Relaxed structures from a DFT study of these cases:
- solid Ti(C9H15N2)(C5H4tBu)Cl2 (C9H15N2 has SMILES CC(C)c1cc(C(C)C)[n-]n1); molecular crystal, 4 formula units per primitive cell
- gaseous Ti(C9H15N2)(C5H4tBu)Cl2 (C9H15N2 has SMILES CC(C)c1cc(C(C)C)[n-]n1); 4 formula units per primitive cell

They can include metastable forms, forms that only their symmetry keeps from distorting, and reference structures, such as a clean host or a free molecule. Many lattices were held, and may come from another functional.

The crystal (TiC18H28N2Cl2), relaxed in rev-vdW-DF2 with the lattice free:
{"group": "C2/c", "cell": {"a": 30.755, "b": 10.487, "c": 12.029, "beta": 92.8}, "sites": [["C", "8f", 0.0038, 0.1778, 0.4715], ["C", "8f", 0.009, 0.193, 0.5987], ["C", "8f", 0.0312, 0.3951, 0.3861], ["C", "8f", 0.0344, 0.2649, 0.4145], ["C", "8f", 0.0435, 0.1989, 0.0702], ["C", "8f", 0.0703, 0.4283, 0.3376], ["C", "8f", 0.0851, 0.446, 0.7932], ["C", "8f", 0.0966, 0.4566, 0.6708], ["C", "8f", 0.1238, 0.3926, 0.8643], ["C", "8f", 0.1463, 0.1556, 0.5341], ["C", "8f", 0.1657, 0.0437, 0.4923], ["C", "8f", 0.1689, 0.2624, 0.4919], ["C", "8f", 0.2008, 0.0792, 0.4257], ["C", "8f", 0.2022, 0.2152, 0.4253], ["C", "8f", 0.2127, 0.1254, 0.8187], ["C", "8f", 0.234, 0.0118, 0.8806], ["C", "8f", 0.2356, 0.4441, 0.6977], ["C", "8f", 0.2392, 0.4367, 0.0167], ["Cl", "8f", 0.1029, 0.031, 0.7896], ["Cl", "8f", 0.1635, 0.2161, 0.179], ["H", "8f", 0.0022, 0.2923, 0.6228], ["H", "8f", 0.0035, 0.4578, 0.3971], ["H", "8f", 0.0135, 0.0797, 0.4501], ["H", "8f", 0.014, 0.1304, 0.8598], ["H", "8f", 0.0422, 0.1691, 0.6306], ["H", "8f", 0.0474, 0.1864, 0.161], ["H", "8f", 0.0546, 0.2958, 0.0498], ["H", "8f", 0.0575, 0.3792, 0.7988], ["H", "8f", 0.0652, 0.1308, 0.0305], ["H", "8f", 0.0688, 0.4902, 0.6175], ["H", "8f", 0.1063, 0.3627, 0.6396], ["H", "8f", 0.1163, 0.3848, 0.9527], ["H", "8f", 0.1187, 0.1577, 0.587], ["H", "8f", 0.1237, 0.4759, 0.1619], ["H", "8f", 0.1323, 0.2969, 0.8346], ["H", "8f", 0.1525, 0.4548, 0.8581], ["H", "8f", 0.1552, 0.0531, 0.0094], ["H", "8f", 0.161, 0.3622, 0.5053], ["H", "8f", 0.1902, 0.177, 0.8712], ["H", "8f", 0.1945, 0.0948, 0.7422], ["H", "8f", 0.211, 0.4875, 0.2252], ["H", "8f", 0.2125, 0.3761, 0.0439], ["H", "8f", 0.218, 0.3641, 0.6566], ["H", "8f", 0.2245, 0.2734, 0.3796], ["H", "8f", 0.2252, 0.4848, 0.4657], ["H", "8f", 0.2383, 0.1927, 0.7962], ["H", "8f", 0.2401, 0.1208, 0.0363], ["H", "8f", 0.2461, 0.0928, 0.2283], ["N", "8f", 0.0733, 0.2242, 0.3825], ["N", "8f", 0.0952, 0.3225, 0.3359], ["Ti", "8f", 0.1325, 0.1619, 0.3424]]}

A free molecule (18 C, 2 Cl, 28 H, 2 N and 1 Ti atoms), relaxed in rev-vdW-DF2:
51
pbc="F F F"
H -2.038 -1.236 3.734
H -0.497 -3.942 0.367
H -0.09 -5.071 1.69
H -1.68 -4.26 1.661
H 1.643 -2.596 0.89
H 1.923 -1.981 2.545
H 2.024 -3.73 2.21
H -2.803 1.27 4.403
H -1.72 2.363 3.509
H -3.442 2.782 3.716
H -5.246 1.486 2.438
H -4.778 0.164 1.332
H -4.641 -0.056 3.095
H 3.485 2.366 -4.481
H 2.403 3.286 -3.401
H 3.841 2.468 -2.734
H 3.988 -0.07 -2.76
H 2.579 -1.057 -3.25
H 3.501 -0.138 -4.468
H 0.48 0.128 -4.196
H 0.379 1.904 -4.184
H 1.497 1.089 -5.306
H -0.148 -3.173 3.328
H -3.016 1.932 1.397
H 1.557 0.543 1.468
H -0.036 2.588 0.703
H 2.758 -0.436 -0.73
H 0.2 2.871 -1.958
Cl 0.259 -1.844 -2.039
Cl -1.938 0.815 -2.193
C -1.697 -0.98 2.734
C -0.765 -1.694 1.962
C -2.106 0.122 1.95
N -0.651 -1.058 0.781
N -1.461 0.037 0.777
C -0.609 -4.131 1.446
C 1.483 -2.804 1.96
C -2.74 1.952 3.54
C -4.524 0.67 2.275
C 3.032 2.385 -3.477
C 3.118 -0.117 -3.435
C 1.067 1.052 -4.292
C -0.016 -2.962 2.252
C -3.089 1.219 2.237
C 2.201 1.1 -3.253
C 1.46 0.937 0.459
C 0.62 2.009 0.056
C 2.09 0.422 -0.701
C 0.742 2.151 -1.35
C 1.662 1.178 -1.834
Ti -0.261 0.045 -0.874

A free molecule (18 C, 2 Cl, 28 H, 2 N and 1 Ti atoms), relaxed in rev-vdW-DF2:
51
pbc="F F F"
H -2.415 3.355 2.151
H -4.003 -0.824 1.442
H -4.904 -0.56 2.963
H -4.821 0.733 1.735
H -2.832 -1.165 4.331
H -1.921 -1.456 2.828
H -1.289 -0.316 4.052
H -1.05 4.895 -2.12
H -1.188 3.116 -2.23
H -2.46 4.059 -1.412
H 1.251 4.672 -1.032
H 1.464 3.682 0.435
H 1.145 2.898 -1.138
H 0.733 -4.043 -1.556
H 0.412 -2.815 -2.802
H 1.591 -4.12 -3.115
H 2.203 -1.029 -3.351
H 3.82 -1.156 -2.595
H 3.277 -2.395 -3.747
H 3.048 -4.147 -0.439
H 3.848 -4.131 -2.034
H 4.275 -2.906 -0.807
H -3.251 1.2 3.637
H -0.823 4.722 0.371
H 0.642 -1.087 2.419
H 1.746 1.086 1.251
H 0.852 -3.144 0.704
H 2.61 0.363 -1.189
Cl -1.701 -2.22 -0.477
Cl -0.203 0.059 -2.596
C -1.956 2.534 1.606
C -2.12 1.159 1.862
C -1.098 2.638 0.494
N -1.402 0.494 0.939
N -0.788 1.386 0.114
C -4.255 -0.08 2.215
C -2.204 -0.687 3.564
C -1.375 3.989 -1.585
C 0.904 3.769 -0.509
C 1.198 -3.435 -2.347
C 2.943 -1.729 -2.937
C 3.445 -3.493 -1.231
C -2.97 0.451 2.876
C -0.609 3.841 -0.259
C 2.344 -2.567 -1.799
C 1.125 -1.058 1.445
C 1.707 0.083 0.832
C 1.231 -2.14 0.533
C 2.16 -0.3 -0.455
C 1.885 -1.688 -0.648
Ti -0.22 -0.495 -0.388

A free molecule (18 C, 2 Cl, 28 H, 2 N and 1 Ti atoms), relaxed in rev-vdW-DF2:
51
pbc="F F F"
H 3.537 -2.261 1.579
H -0.273 -2.128 4.078
H 0.251 -3.73 4.669
H 1.428 -2.394 4.541
H -0.654 -4.849 2.551
H -1.216 -3.263 1.969
H -0.152 -4.265 0.942
H 4.619 2.199 0.675
H 2.931 2.17 1.26
H 4.167 1.167 2.06
H 3.845 1.589 -1.684
H 2.827 0.149 -1.954
H 2.154 1.584 -1.127
H -4.101 2.435 -1.057
H -2.695 3.234 -0.301
H -3.419 3.9 -1.79
H -0.375 3.188 -1.578
H -0.303 2.392 -3.177
H -1.246 3.881 -2.971
H -3.864 1.203 -3.25
H -3.216 2.695 -3.987
H -2.3 1.167 -4.107
H 1.696 -4.005 2.637
H 4.414 -0.198 -0.031
H -2.596 -2.127 0.005
H -0.161 -2.082 -1.164
H -3.729 0.28 -0.342
H 0.207 0.366 -2.209
Cl -2.266 -0.133 2.405
Cl -0.47 2.417 0.98
C 2.609 -1.723 1.398
C 1.322 -2.103 1.816
C 2.466 -0.499 0.713
N 0.472 -1.142 1.41
N 1.162 -0.176 0.74
C 0.551 -2.859 4.067
C -0.361 -3.956 1.978
C 3.828 1.554 1.088
C 3.055 0.961 -1.245
C -3.16 2.97 -1.26
C -0.954 2.941 -2.478
C -2.943 1.773 -3.45
C 0.86 -3.283 2.62
C 3.501 0.408 0.114
C -2.213 2.131 -2.132
C -2.169 -1.302 -0.56
C -0.894 -1.277 -1.172
C -2.761 -0.02 -0.735
C -0.697 0.023 -1.712
C -1.872 0.8 -1.484
Ti -0.841 0.201 0.661
